Relaxed point defects in Ca4Ni3C3N2 (C2/m)

Each is one defect in a periodic cell, named by the atoms that it adds and removes. Nearby atoms may have rearranged, and its site needn't be the most stable one. Unless it was free, the lattice is the bulk crystal's, which may come from another functional.

One interstitial H atom (C18Ca24HN12Ni18), relaxed in r2SCAN with the lattice free:
73
Lattice="-2.3849 5.5466 -8.4465 2.3849 5.5466 8.4465 6.6846 0 -16.8089" pbc="T T T"
Ni 4.285 5.545 -25.162
Ca 4.15 5.552 -21.84
N 4.458 3.748 -20.075
N 4.483 7.391 -20.066
Ca 4.524 5.551 -18.21
C 6.678 5.538 -16.821
C 6.678 9.244 -16.821
Ni 6.67 3.691 -16.715
Ca 3.136 3.712 -15.459
Ca 3.105 7.391 -15.468
Ni 5.566 5.581 -15.379
Ni 5.566 9.202 -15.379
Ni 5.573 1.845 -15.342
C 4.312 1.845 -14.146
C 4.327 5.575 -14.139
C 4.327 9.207 -14.139
N 3.156 5.54 -13.609
Ca 6.535 3.684 -13.393
Ca 0.808 5.535 -13.39
Ca 6.538 7.391 -13.349
Ca 3.527 7.391 -11.854
Ca 3.494 3.703 -11.839
N 1.152 3.696 -11.647
N 6.843 5.488 -11.629
N 1.187 7.391 -11.594
C 5.698 1.845 -11.09
C 5.699 5.542 -11.063
C 5.699 9.24 -11.063
Ni 4.461 1.845 -9.851
Ca 6.909 3.685 -9.763
Ca 1.197 5.522 -9.779
Ni 4.466 5.56 -9.825
Ca 6.954 7.391 -9.762
Ni 4.466 9.223 -9.825
C 3.334 1.845 -8.421
Ni 3.343 3.691 -8.419
C 3.357 5.542 -8.386
Ni 3.333 7.391 -8.363
C 3.357 9.24 -8.386
Ca -0.226 3.691 -7.07
Ca -0.19 7.391 -7.074
Ni 2.239 1.845 -6.974
Ni 2.225 5.528 -6.966
Ca 5.521 5.524 -7.012
Ni 2.225 9.254 -6.966
C 0.987 1.845 -5.745
C 0.978 5.536 -5.74
C 0.978 9.246 -5.74
N 5.541 3.696 -5.162
N -0.195 5.551 -5.218
N 5.54 7.391 -5.158
Ca 3.186 7.391 -4.964
Ca 3.193 3.7 -4.944
Ca 0.133 3.707 -3.496
Ca 0.151 7.391 -3.45
Ca 5.879 5.533 -3.393
N 3.537 5.54 -3.201
C 2.402 1.845 -2.662
C 2.36 5.521 -2.679
C 2.36 9.261 -2.679
H -0.283 1.845 -2.491
Ni 1.059 1.845 -1.507
Ni 1.118 5.516 -1.443
Ca 3.547 7.391 -1.367
Ni 1.118 9.266 -1.443
Ca 3.582 3.713 -1.332
Ni 0.032 7.391 -0.076
Ni 5.727 5.544 0.028
C 0.041 1.845 0.08
Ca 2.158 5.545 1.376
N 2.19 3.684 3.228
N 2.182 7.391 3.174
Ca 2.518 5.529 4.951
